Relaxed crystal structures

CaCuZnMnSe4 (P4/nmm), relaxed in r2SCAN:
{"group": "P4/nmm", "origin": 2, "cell": {"a": 3.949, "c": 22.713}, "sites": [["Ca", "2c", 0.25, 0.25, 0.2121], ["Cu", "2c", 0.25, 0.25, 0.684], ["Zn", "2a", 0.75, 0.25, 0], ["Mn", "2c", 0.25, 0.25, 0.4431], ["Se", "2c", 0.25, 0.25, 0.0664], ["Se", "2c", 0.25, 0.25, 0.3347], ["Se", "2c", 0.25, 0.25, 0.5559], ["Se", "2c", 0.25, 0.25, 0.7959]]}

CaCuZnMnSe4 (R3m), relaxed in r2SCAN:
{"group": "R3m", "cell": {"a": 4.046, "c": 39.791}, "sites": [["Ca", "3a", 0, 0, 0.3754], ["Cu", "3a", 0, 0, 0.1084], ["Zn", "3a", 0, 0, 0.5212], ["Mn", "3a", 0, 0, 0.9416], ["Se", "3a", 0, 0, 0.0019], ["Se", "3a", 0, 0, 0.7571], ["Se", "3a", 0, 0, 0.169], ["Se", "3a", 0, 0, 0.5839]]}

CaCuZnMnSe4 (Pc), relaxed in r2SCAN:
{"group": "Pn", "cell": {"a": 8.299, "b": 7.247, "c": 6.712, "beta": 88.29}, "sites": [["Ca", "2a", 0, 0.8405, 0], ["Cu", "2a", 0.5057, 0.8236, 0.0134], ["Zn", "2a", 0.2603, 0.3449, 0.0088], ["Mn", "2a", 0.7535, 0.3318, 0.0062], ["Se", "2a", 0.0016, 0.8491, 0.4326], ["Se", "2a", 0.515, 0.7879, 0.3681], ["Se", "2a", 0.2251, 0.3535, 0.3716], ["Se", "2a", 0.7866, 0.3423, 0.3717]]}

CaCuZnMnSe4 (P3m1), relaxed in r2SCAN:
{"group": "P3m1", "cell": {"a": 4.08, "c": 38.901}, "sites": [["Se", "1a", 0, 0, 0], ["Ca", "1b", "1/3", "2/3", 0.0416], ["Se", "1c", "2/3", "1/3", 0.086], ["Ca", "1a", 0, 0, 0.1316], ["Se", "1b", "1/3", "2/3", 0.1758], ["Ca", "1c", "2/3", "1/3", 0.2213], ["Se", "1a", 0, 0, 0.2668], ["Cu", "1b", "1/3", "2/3", 0.2854], ["Se", "1b", "1/3", "2/3", 0.347], ["Zn", "1c", "2/3", "1/3", 0.3661], ["Se", "1c", "2/3", "1/3", 0.4299], ["Zn", "1a", 0, 0, 0.4493], ["Se", "1a", 0, 0, 0.5128], ["Zn", "1b", "1/3", "2/3", 0.5324], ["Se", "1b", "1/3", "2/3", 0.596], ["Mn", "1c", "2/3", "1/3", 0.6185], ["Se", "1c", "2/3", "1/3", 0.6837], ["Mn", "1a", 0, 0, 0.7064], ["Se", "1a", 0, 0, 0.7716], ["Mn", "1c", "2/3", "1/3", 0.7945], ["Se", "1c", "2/3", "1/3", 0.8602], ["Cu", "1b", "1/3", "2/3", 0.8609], ["Cu", "1c", "2/3", "1/3", 0.9233], ["Se", "1a", 0, 0, 0.9391]]}

CaCuZnMnSe4 (P3m1), relaxed in r2SCAN:
{"group": "P3m1", "cell": {"a": 4.074, "c": 130.228}, "sites": [["Se", "1a", 0, 0, 0], ["Ca", "1b", "1/3", "2/3", 0.0124], ["Se", "1c", "2/3", "1/3", 0.0258], ["Ca", "1a", 0, 0, 0.0392], ["Se", "1b", "1/3", "2/3", 0.0527], ["Ca", "1c", "2/3", "1/3", 0.0661], ["Se", "1a", 0, 0, 0.0795], ["Ca", "1b", "1/3", "2/3", 0.0929], ["Se", "1c", "2/3", "1/3", 0.1064], ["Ca", "1a", 0, 0, 0.1198], ["Se", "1b", "1/3", "2/3", 0.1332], ["Ca", "1c", "2/3", "1/3", 0.1466], ["Se", "1a", 0, 0, 0.1601], ["Ca", "1b", "1/3", "2/3", 0.1735], ["Se", "1c", "2/3", "1/3", 0.1869], ["Ca", "1a", 0, 0, 0.2003], ["Se", "1b", "1/3", "2/3", 0.2138], ["Ca", "1c", "2/3", "1/3", 0.2272], ["Se", "1a", 0, 0, 0.2406], ["Ca", "1b", "1/3", "2/3", 0.254], ["Se", "1c", "2/3", "1/3", 0.2676], ["Cu", "1a", 0, 0, 0.2732], ["Cu", "1c", "2/3", "1/3", 0.2882], ["Se", "1a", 0, 0, 0.2923], ["Mn", "1a", 0, 0, 0.3116], ["Se", "1c", "2/3", "1/3", 0.3187], ["Mn", "1c", "2/3", "1/3", 0.3379], ["Se", "1b", "1/3", "2/3", 0.3449], ["Mn", "1b", "1/3", "2/3", 0.3641], ["Se", "1a", 0, 0, 0.3711], ["Mn", "1a", 0, 0, 0.3902], ["Se", "1c", "2/3", "1/3", 0.3973], ["Mn", "1c", "2/3", "1/3", 0.4164], ["Se", "1b", "1/3", "2/3", 0.4235], ["Mn", "1b", "1/3", "2/3", 0.4426], ["Se", "1a", 0, 0, 0.4496], ["Mn", "1a", 0, 0, 0.4688], ["Se", "1c", "2/3", "1/3", 0.4758], ["Mn", "1c", "2/3", "1/3", 0.4949], ["Se", "1b", "1/3", "2/3", 0.502], ["Mn", "1b", "1/3", "2/3", 0.5211], ["Se", "1a", 0, 0, 0.5282], ["Mn", "1a", 0, 0, 0.5473], ["Se", "1c", "2/3", "1/3", 0.5544], ["Zn", "1c", "2/3", "1/3", 0.5733], ["Se", "1b", "1/3", "2/3", 0.5792], ["Zn", "1b", "1/3", "2/3", 0.5981], ["Se", "1a", 0, 0, 0.6041], ["Zn", "1a", 0, 0, 0.623], ["Se", "1c", "2/3", "1/3", 0.6289], ["Zn", "1c", "2/3", "1/3", 0.6478], ["Se", "1b", "1/3", "2/3", 0.6538], ["Zn", "1b", "1/3", "2/3", 0.6727], ["Se", "1a", 0, 0, 0.6786], ["Zn", "1a", 0, 0, 0.6976], ["Se", "1c", "2/3", "1/3", 0.7035], ["Zn", "1c", "2/3", "1/3", 0.7224], ["Se", "1b", "1/3", "2/3", 0.7284], ["Zn", "1b", "1/3", "2/3", 0.7473], ["Se", "1a", 0, 0, 0.7532], ["Zn", "1a", 0, 0, 0.7721], ["Se", "1c", "2/3", "1/3", 0.778], ["Zn", "1c", "2/3", "1/3", 0.797], ["Se", "1b", "1/3", "2/3", 0.803], ["Cu", "1b", "1/3", "2/3", 0.8214], ["Se", "1a", 0, 0, 0.8266], ["Se", "1a", 0, 0, 0.845], ["Cu", "1c", "2/3", "1/3", 0.8498], ["Se", "1c", "2/3", "1/3", 0.8688], ["Cu", "1b", "1/3", "2/3", 0.8695], ["Cu", "1c", "2/3", "1/3", 0.8876], ["Se", "1a", 0, 0, 0.8927], ["Se", "1a", 0, 0, 0.9112], ["Cu", "1b", "1/3", "2/3", 0.9158], ["Se", "1b", "1/3", "2/3", 0.9343], ["Cu", "1c", "2/3", "1/3", 0.9396], ["Cu", "1b", "1/3", "2/3", 0.9534], ["Se", "1c", "2/3", "1/3", 0.9587], ["Cu", "1c", "2/3", "1/3", 0.977], ["Se", "1a", 0, 0, 0.9817]]}

CaCuZnMnSe4 (Pm), relaxed in r2SCAN:
{"group": "Pm", "cell": {"a": 7.141, "b": 4.108, "c": 25.484, "beta": 90.44}, "sites": [["Se", "1a", 0, 0, 0], ["Se", "1b", 0.495, 0.5, 0.0003], ["Ca", "1a", 0.3338, 0, 0.0618], ["Ca", "1b", 0.8298, 0.5, 0.0613], ["Se", "1a", 0.6664, 0, 0.1303], ["Se", "1b", 0.1667, 0.5, 0.1299], ["Ca", "1a", 0.0019, 0, 0.1978], ["Ca", "1b", 0.5021, 0.5, 0.1982], ["Se", "1a", 0.3395, 0, 0.2684], ["Se", "1b", 0.8374, 0.5, 0.2652], ["Cu", "1a", 0.6874, 0, 0.2975], ["Cu", "1b", 0.1693, 0.5, 0.2917], ["Zn", "1a", 0.3, 0, 0.373], ["Cu", "1b", 0.7758, 0.5, 0.3642], ["Se", "1a", 0.6307, 0, 0.3941], ["Se", "1b", 0.1181, 0.5, 0.3919], ["Mn", "1a", 0.653, 0, 0.4928], ["Mn", "1b", 0.1523, 0.5, 0.4918], ["Se", "1a", -0.0128, 0, 0.5254], ["Se", "1b", 0.4847, 0.5, 0.5258], ["Mn", "1a", -0.0135, 0, 0.6247], ["Mn", "1b", 0.4859, 0.5, 0.625], ["Se", "1a", 0.3202, 0, 0.6589], ["Se", "1b", 0.8211, 0.5, 0.6582], ["Zn", "1a", 0.3275, 0, 0.7553], ["Zn", "1b", 0.819, 0.5, 0.7549], ["Se", "1a", 0.6579, 0, 0.7852], ["Se", "1b", 0.1564, 0.5, 0.7852], ["Cu", "1a", 0.6503, 0, 0.8781], ["Zn", "1b", 0.1669, 0.5, 0.8812], ["Se", "1a", -0.0181, 0, 0.9065], ["Se", "1b", 0.502, 0.5, 0.9062]]}

Ca2Cu3ZnMn2Se8 (Cm), relaxed in r2SCAN:
{"group": "Cm", "cell": {"a": 7.055, "b": 4.067, "c": 25.611, "beta": 90.39}, "sites": [["Ca", "2a", 0, 0, 0], ["Ca", "2a", 0.3297, 0, 0.8633], ["Cu", "2a", 0.0629, 0, 0.6901], ["Cu", "2a", 0.6475, 0, 0.7633], ["Cu", "2a", 0.671, 0, 0.1821], ["Zn", "2a", 0.0071, 0, 0.3061], ["Mn", "2a", 0.3412, 0, 0.4372], ["Mn", "2a", 0.678, 0, 0.571], ["Se", "2a", 0.009, 0, 0.4025], ["Se", "2a", 0.3346, 0, 0.0632], ["Se", "2a", 0.3373, 0, 0.1561], ["Se", "2a", 0.3449, 0, 0.5361], ["Se", "2a", 0.6651, 0, 0.9317], ["Se", "2a", 0.6732, 0, 0.2754], ["Se", "2a", 0.7262, 0, 0.6693], ["Se", "2a", 0.9935, 0, 0.7943]]}

CaCuZnMnSe4 (I-4), relaxed in r2SCAN:
{"group": "I-4", "cell": {"a": 6.575, "c": 8.544}, "sites": [["Ca", "2a", 0, 0, 0], ["Zn", "2b", 0, 0, 0.5], ["Cu", "2c", 0, 0.5, 0.25], ["Mn", "2d", 0, 0.5, 0.75], ["Se", "8g", 0.2144, 0.2243, 0.3472]]}

CaCuZnMnSe4 (Cm), relaxed in r2SCAN:
{"group": "Cm", "cell": {"a": 7.02, "b": 4.055, "c": 91.035, "beta": 90.07}, "sites": [["Ca", "2a", 0, 0, 0], ["Ca", "2a", 0.0019, 0, 0.1156], ["Ca", "2a", 0.0044, 0, 0.2312], ["Ca", "2a", 0.3346, 0, 0.0771], ["Ca", "2a", 0.3365, 0, 0.1927], ["Ca", "2a", 0.6673, 0, 0.0385], ["Ca", "2a", 0.6692, 0, 0.1541], ["Cu", "2a", 0.2657, 0, 0.2799], ["Cu", "2a", 0.3252, 0, 0.829], ["Cu", "2a", 0.3262, 0, 0.8827], ["Cu", "2a", 0.6577, 0, 0.7883], ["Cu", "2a", 0.659, 0, 0.8631], ["Cu", "2a", 0.6604, 0, 0.9166], ["Cu", "2a", 0.6847, 0, 0.2594], ["Zn", "2a", 0.3202, 0, 0.5394], ["Zn", "2a", 0.322, 0, 0.6464], ["Zn", "2a", 0.3239, 0, 0.7534], ["Zn", "2a", 0.6542, 0, 0.575], ["Zn", "2a", 0.656, 0, 0.682], ["Zn", "2a", 0.9881, 0, 0.6107], ["Zn", "2a", 0.9899, 0, 0.7177], ["Mn", "2a", 0.3134, 0, 0.4269], ["Mn", "2a", 0.3307, 0, 0.9638], ["Mn", "2a", 0.6471, 0, 0.3891], ["Mn", "2a", 0.6513, 0, 0.4647], ["Mn", "2a", 0.6522, 0, 0.3135], ["Mn", "2a", 0.9841, 0, 0.3513], ["Mn", "2a", 0.9885, 0, 0.5024], ["Se", "2a", 0.0009, 0, 0.0577], ["Se", "2a", 0.0029, 0, 0.1734], ["Se", "2a", 0.3143, 0, 0.3991], ["Se", "2a", 0.3202, 0, 0.5124], ["Se", "2a", 0.3216, 0, 0.6194], ["Se", "2a", 0.3234, 0, 0.7263], ["Se", "2a", 0.3255, 0, 0.8555], ["Se", "2a", 0.3336, 0, 0.0192], ["Se", "2a", 0.3356, 0, 0.1348], ["Se", "2a", 0.3394, 0, 0.2506], ["Se", "2a", 0.6026, 0, 0.2859], ["Se", "2a", 0.6462, 0, 0.4369], ["Se", "2a", 0.6516, 0, 0.3613], ["Se", "2a", 0.6537, 0, 0.548], ["Se", "2a", 0.6555, 0, 0.655], ["Se", "2a", 0.6574, 0, 0.7621], ["Se", "2a", 0.6597, 0, 0.8904], ["Se", "2a", 0.6663, 0, 0.9805], ["Se", "2a", 0.6683, 0, 0.0963], ["Se", "2a", 0.6702, 0, 0.2119], ["Se", "2a", 0.9847, 0, 0.3235], ["Se", "2a", 0.9846, 0, 0.4746], ["Se", "2a", 0.9877, 0, 0.5837], ["Se", "2a", 0.9895, 0, 0.6907], ["Se", "2a", 0.9912, 0, 0.7959], ["Se", "2a", 0.9917, 0, 0.8224], ["Se", "2a", 0.9938, 0, 0.9233], ["Se", "2a", 0.9958, 0, 0.9499]]}

CaCuZnMnSe4 (Cm), relaxed in r2SCAN:
{"group": "Cm", "cell": {"a": 7.028, "b": 4.06, "c": 77.671, "beta": 90.1}, "sites": [["Ca", "2a", 0, 0, 0], ["Ca", "2a", 0.0014, 0, 0.1354], ["Ca", "2a", 0.3316, 0, 0.9098], ["Ca", "2a", 0.334, 0, 0.0451], ["Ca", "2a", 0.6659, 0, 0.9549], ["Ca", "2a", 0.668, 0, 0.0903], ["Cu", "2a", 0.0124, 0, 0.8143], ["Cu", "2a", 0.322, 0, 0.1684], ["Cu", "2a", 0.3613, 0, 0.7019], ["Cu", "2a", 0.6949, 0, 0.8528], ["Cu", "2a", 0.7421, 0, 0.1924], ["Cu", "2a", 0.9944, 0, 0.877], ["Zn", "2a", 0.0251, 0, 0.4939], ["Zn", "2a", 0.0271, 0, 0.6192], ["Zn", "2a", 0.3578, 0, 0.4521], ["Zn", "2a", 0.3598, 0, 0.5774], ["Zn", "2a", 0.6925, 0, 0.5356], ["Zn", "2a", 0.6946, 0, 0.661], ["Mn", "2a", 0.0241, 0, 0.3646], ["Mn", "2a", 0.0271, 0, 0.2761], ["Mn", "2a", 0.3573, 0, 0.2318], ["Mn", "2a", 0.3607, 0, 0.3204], ["Mn", "2a", 0.6881, 0, 0.4088], ["Mn", "2a", 0.6887, 0, 0.7584], ["Se", "2a", 0.0011, 0, 0.0676], ["Se", "2a", 0.0252, 0, 0.2435], ["Se", "2a", 0.0246, 0, 0.4622], ["Se", "2a", 0.0266, 0, 0.5875], ["Se", "2a", 0.0267, 0, 0.8452], ["Se", "2a", 0.0283, 0, 0.3321], ["Se", "2a", 0.0277, 0, 0.7106], ["Se", "2a", 0.0278, 0, 0.7417], ["Se", "2a", 0.333, 0, 0.9774], ["Se", "2a", 0.3349, 0, 0.1128], ["Se", "2a", 0.3467, 0, 0.8063], ["Se", "2a", 0.3494, 0, 0.7751], ["Se", "2a", 0.3568, 0, 0.4204], ["Se", "2a", 0.3593, 0, 0.5458], ["Se", "2a", 0.3598, 0, 0.2878], ["Se", "2a", 0.3613, 0, 0.6712], ["Se", "2a", 0.4054, 0, 0.1995], ["Se", "2a", 0.6643, 0, 0.8869], ["Se", "2a", 0.667, 0, 0.0225], ["Se", "2a", 0.6671, 0, 0.1582], ["Se", "2a", 0.6912, 0, 0.3763], ["Se", "2a", 0.6919, 0, 0.504], ["Se", "2a", 0.6939, 0, 0.6293], ["Se", "2a", 0.9989, 0, 0.9322]]}

CaCuZnMnSe4 (R3m), relaxed in r2SCAN:
{"group": "R3m", "cell": {"a": 3.998, "c": 78.215}, "sites": [["Ca", "3a", 0, 0, 0], ["Ca", "3a", 0, 0, 0.2881], ["Cu", "3a", 0, 0, 0.5884], ["Cu", "3a", 0, 0, 0.6995], ["Zn", "3a", 0, 0, 0.4521], ["Zn", "3a", 0, 0, 0.8273], ["Mn", "3a", 0, 0, 0.0757], ["Mn", "3a", 0, 0, 0.2085], ["Se", "3a", 0, 0, 0.1081], ["Se", "3a", 0, 0, 0.3566], ["Se", "3a", 0, 0, 0.4834], ["Se", "3a", 0, 0, 0.5583], ["Se", "3a", 0, 0, 0.644], ["Se", "3a", 0, 0, 0.7304], ["Se", "3a", 0, 0, 0.8586], ["Se", "3a", 0, 0, 0.9315]]}
